Relaxed surfaces of LiRu3Ta2 (P4/mmm)

Miller indices refer to the conventional cell with roughly a = 3.1 Å, c = 9.0 Å. A slab's termination, or an adsorbate's site, needn't be the most stable one. Unless it was free, the lattice is the bulk crystal's, which may come from another functional.

A (001) slab with Li beyond the crystal's formula (Li2Ru3Ta2), relaxed in PBEsol:
7
Lattice="3.1135 0 0 0 3.1135 0 0 0 23.8282" pbc="T T F"
Li 0 0 7.238
Ru 1.557 1.557 8.909
Ta 0 0 10.256
Ru 1.557 1.557 11.914
Ta 0 0 13.572
Ru 1.557 1.557 14.919
Li 0 0 16.59

A (001) slab with Li3 beyond the crystal's formula (Li4Ru3Ta2), relaxed in PBEsol:
9
Lattice="3.1135 0 0 0 3.1135 0 0 0 26.6498" pbc="T T F"
Li 1.557 1.557 7.027
Li 0 0 8.788
Ru 1.557 1.557 10.314
Ta 0 0 11.671
Ru 1.557 1.557 13.325
Ta 0 0 14.978
Ru 1.557 1.557 16.336
Li 0 0 17.862
Li 1.557 1.557 19.623
